Relaxed crystal structures

NaSrPd2H4 (P4/mmm), relaxed in r2SCAN:
{"group": "P4/mmm", "cell": {"a": 3.677, "c": 7.265}, "sites": [["Sr", "1c", 0.5, 0.5, 0], ["Na", "1d", 0.5, 0.5, 0.5], ["Pd", "2g", 0, 0, 0.2668], ["H", "4i", 0, 0.5, 0.2631]]}

BaSrPd2H4 (P4/mmm), relaxed in r2SCAN:
{"group": "P4/mmm", "cell": {"a": 3.82, "c": 7.947}, "sites": [["Sr", "1c", 0.5, 0.5, 0], ["Ba", "1d", 0.5, 0.5, 0.5], ["Pd", "2g", 0, 0, 0.2306], ["H", "4i", 0, 0.5, 0.2319]]}

SrPd2H5 (I4/mmm), relaxed in r2SCAN:
{"group": "I4/mmm", "cell": {"a": 3.647, "c": 12.233}, "sites": [["Sr", "2a", 0, 0, 0], ["H", "2b", 0, 0, 0.5], ["Pd", "4e", 0, 0, 0.347], ["H", "8g", 0, 0.5, 0.1493]]}

SrPd2H3 (I4/mmm), relaxed in r2SCAN:
{"group": "I4/mmm", "cell": {"a": 3.764, "c": 10.053}, "sites": [["Sr", "2a", 0, 0, 0], ["H", "2b", 0, 0, 0.5], ["Pd", "4e", 0, 0, 0.308], ["H", "4d", 0, 0.5, 0.25]]}

SrPd2H3 (Immm), relaxed in PBEsol:
{"group": "Immm", "cell": {"a": 3.739, "b": 3.717, "c": 9.972}, "sites": [["Sr", "2a", 0, 0, 0], ["Pd", "4i", 0, 0, 0.3087], ["H", "2c", 0.5, 0.5, 0], ["H", "4j", 0.5, 0, 0.2557]]}

SrLaPd2H4 (P4/mmm), relaxed in r2SCAN:
{"group": "P4/mmm", "cell": {"a": 3.833, "c": 7.522}, "sites": [["Sr", "1c", 0.5, 0.5, 0], ["La", "1d", 0.5, 0.5, 0.5], ["Pd", "2g", 0, 0, 0.2744], ["H", "4i", 0, 0.5, 0.2597]]}

SrPdH2 (P42/mmc), relaxed in r2SCAN:
{"group": "P4_2/mmc", "cell": {"a": 3.767, "c": 7.714}, "sites": [["Sr", "2f", 0.5, 0.5, 0.25], ["Pd", "2a", 0, 0, 0], ["H", "2e", 0, 0, 0.25], ["H", "2c", 0, 0.5, 0]]}

SrPd2Be2 (I4/mmm), relaxed in r2SCAN:
{"group": "I4/mmm", "cell": {"a": 4.117, "c": 10.082}, "sites": [["Sr", "2a", 0, 0, 0], ["Be", "4d", 0, 0.5, 0.25], ["Pd", "4e", 0, 0, 0.3514]]}

SrPdH2F (P4/mmm), relaxed in r2SCAN:
{"group": "P4/mmm", "cell": {"a": 3.53, "c": 5.249}, "sites": [["Sr", "1d", 0.5, 0.5, 0.5], ["Pd", "1a", 0, 0, 0], ["H", "2f", 0, 0.5, 0], ["F", "1b", 0, 0, 0.5]]}

SrPdH3 (Pm-3m), relaxed in PBEsol:
{"group": "Pm-3m", "cell": {"a": 3.792}, "sites": [["Sr", "1a", 0, 0, 0], ["Pd", "1b", 0.5, 0.5, 0.5], ["H", "3c", 0, 0.5, 0.5]]}
